Relaxed surfaces of In2S3 (Pbcn)

Miller indices refer to the conventional cell with roughly a = 9.6 Å, b = 6.6 Å, c = 6.7 Å. A slab's termination, or an adsorbate's site, needn't be the most stable one. Unless it was free, the lattice is the bulk crystal's, which may come from another functional.

A (100) slab (16 In and 24 S atoms), relaxed in r2SCAN+rVV10:
40
Lattice="6.5791 0 0 0 6.7518 0 0 0 33.5839" pbc="T T F"
S 3.341 1.926 6.776
In 1.592 1.188 8.266
S 5.934 0.099 8.448
In 4.902 2.49 8.562
S 0.603 3.518 8.597
S 3.984 4.03 10.447
S 2.699 0.751 10.515
In 5.08 6.425 10.798
In 1.597 3.213 10.942
S 6.28 1.652 11.97
S 0.323 5.065 12.044
In 4.926 3.562 13.046
In 1.66 0.253 13.107
S 4.028 6.065 13.397
S 2.546 2.716 13.466
S 5.847 2.694 15.321
S 0.74 6.085 15.348
In 4.917 0.208 15.668
In 1.654 3.612 15.725
S 2.981 1.682 16.788
S 3.598 5.07 16.796
In 4.926 3.139 17.859
In 1.662 6.544 17.916
S 5.839 0.667 18.236
S 0.732 4.058 18.263
S 4.033 4.036 20.118
S 2.552 0.687 20.187
In 1.653 3.19 20.537
In 4.919 6.499 20.476
S 6.256 1.687 21.54
S 0.299 5.1 21.614
In 4.982 3.539 22.642
In 1.5 0.326 22.786
S 2.595 2.722 23.137
S 3.88 6.001 23.069
S 5.977 3.234 24.987
In 1.677 4.262 25.022
S 0.645 6.653 25.136
In 4.987 5.564 25.318
S 3.239 4.826 26.808

A (201) slab (24 In and 36 S atoms), relaxed in r2SCAN+rVV10 with the first 22 atoms held:
60
Lattice="6.5791 0 0 0 16.5809 0 0 0 26.8614" pbc="T T F"
S 0.733 5.162 11.088
S 5.846 11.249 11.855
In 1.661 7.385 12.237
S 4.022 15.103 12.264
In 1.629 3.12 12.405
S 6.271 1.29 12.451
S 2.981 9.58 12.451
In 1.629 16.041 12.497
S 4.022 4.057 12.639
In 1.661 11.776 12.666
S 5.846 7.912 13.047
S 0.733 13.998 13.814
S 2.557 1.271 14.223
In 4.919 10.134 14.196
S 0.308 4.039 14.41
In 4.95 5.869 14.364
S 3.598 12.329 14.41
In 4.95 2.209 14.456
S 2.557 6.807 14.598
In 4.919 14.525 14.625
S 0.733 10.661 15.006
S 5.846 0.166 15.773
S 1.214 0.089 7.01
S 2.037 4.218 7.423
S 0.507 12.457 7.924
In 1.349 2.036 8.43
In 1.693 14.75 8.469
S 4.337 10.26 8.612
S 4.195 14.885 8.595
S 5.445 2.328 8.974
In 1.828 6.026 8.964
In 1.967 10.778 9.135
S 0.907 8.417 9.709
In 5.156 12.743 9.714
S 4.028 6.578 9.977
In 4.915 0.145 10.405
In 5.002 4.287 10.386
S 0.304 15.031 10.532
S 2.524 1.444 10.629
S 2.658 12.642 10.629
In 5.003 9.019 10.724
In 1.576 12.891 16.137
S 4.056 3.885 16.232
S 3.921 9.267 16.233
S 6.275 6.879 16.329
In 1.578 1.042 16.475
In 1.664 5.183 16.456
S 2.551 15.331 16.885
In 1.423 9.167 17.147
S 5.672 13.493 17.152
In 4.612 11.131 17.726
S 1.134 3.001 17.888
In 4.751 15.883 17.898
S 2.243 11.65 18.249
S 2.384 7.024 18.267
In 5.23 3.293 18.431
In 4.886 7.159 18.393
S 6.072 9.453 18.937
S 4.542 1.111 19.439
S 5.365 5.239 19.852
